Relaxed crystal structures

Ta3NbV4O20 (Pm), relaxed in r2SCAN:
{"group": "Pm", "cell": {"a": 6.975, "b": 5.552, "c": 11.898, "beta": 90.06}, "sites": [["Ta", "1a", 0, 0, 0], ["Ta", "1a", 0.1834, 0, 0.5006], ["Ta", "1b", 0.498, 0.5, 0.6179], ["Nb", "1b", 0.6863, 0.5, 0.1178], ["V", "1a", 0.3704, 0, 0.2138], ["V", "1a", 0.8108, 0, 0.7136], ["V", "1b", 0.3107, 0.5, 0.9049], ["V", "1b", 0.8698, 0.5, 0.4054], ["O", "1a", 0.0179, 0, 0.6369], ["O", "1a", 0.1627, 0, 0.1357], ["O", "1a", 0.3119, 0, 0.3552], ["O", "1a", 0.8668, 0, 0.8549], ["O", "1b", 0.3692, 0.5, 0.7643], ["O", "1b", 0.5161, 0.5, 0.9826], ["O", "1b", 0.6619, 0.5, 0.4818], ["O", "1b", 0.8139, 0.5, 0.264], ["O", "2c", 0.1815, 0.2503, 0.9351], ["O", "2c", 0.3401, 0.2501, 0.5598], ["O", "2c", 0.4982, 0.2486, 0.1834], ["O", "2c", 0.6828, 0.2496, 0.6825], ["O", "2c", 0.84, 0.2501, 0.0591], ["O", "2c", 0.9975, 0.2505, 0.4365]]}

TaNb3V4O20 (Pm), relaxed in r2SCAN:
{"group": "Pm", "cell": {"a": 6.979, "b": 5.555, "c": 11.901, "beta": 90.07}, "sites": [["Ta", "1a", -0.0009, 0, 0.0021], ["Nb", "1a", 0.1835, 0, 0.5017], ["Nb", "1b", 0.4964, 0.5, 0.384], ["Nb", "1b", 0.6854, 0.5, 0.8844], ["V", "1a", 0.3687, 0, 0.7888], ["V", "1a", 0.8095, 0, 0.2883], ["V", "1b", 0.3103, 0.5, 0.0967], ["V", "1b", 0.869, 0.5, 0.5969], ["O", "1a", 0.0158, 0, 0.3663], ["O", "1a", 0.1601, 0, 0.8655], ["O", "1a", 0.3123, 0, 0.6467], ["O", "1a", 0.8681, 0, 0.1472], ["O", "1b", 0.3666, 0.5, 0.2377], ["O", "1b", 0.5166, 0.5, 0.0204], ["O", "1b", 0.6618, 0.5, 0.5191], ["O", "1b", 0.8104, 0.5, 0.7382], ["O", "2c", 0.1817, 0.2502, 0.0658], ["O", "2c", 0.339, 0.2501, 0.4422], ["O", "2c", 0.4958, 0.2486, 0.8198], ["O", "2c", 0.6811, 0.2489, 0.3185], ["O", "2c", 0.839, 0.2501, 0.943], ["O", "2c", 0.997, 0.2513, 0.5667]]}

NbVO5 (P4/nmm), relaxed in r2SCAN:
{"group": "P4/nmm", "origin": 2, "cell": {"a": 6.763, "c": 4.1}, "sites": [["Nb", "2c", 0.25, 0.25, 0.3038], ["V", "2a", 0.75, 0.25, 0], ["O", "2c", 0.25, 0.25, 0.7348], ["O", "8i", 0.25, 0.5416, 0.2336]]}

V2O5 (Pnma), relaxed in r2SCAN:
{"group": "Pnma", "cell": {"a": 9.986, "b": 3.56, "c": 10.129}, "sites": [["V", "4c", 0.0713, 0.25, 0.1026], ["V", "4c", 0.3745, 0.25, 0.0125], ["O", "4c", 0.0711, 0.25, 0.5346], ["O", "4c", 0.2452, 0.25, 0.1349], ["O", "4c", 0.2925, 0.25, 0.8805], ["O", "4c", 0.436, 0.25, 0.5419], ["O", "4c", 0.4994, 0.25, 0.2591]]}
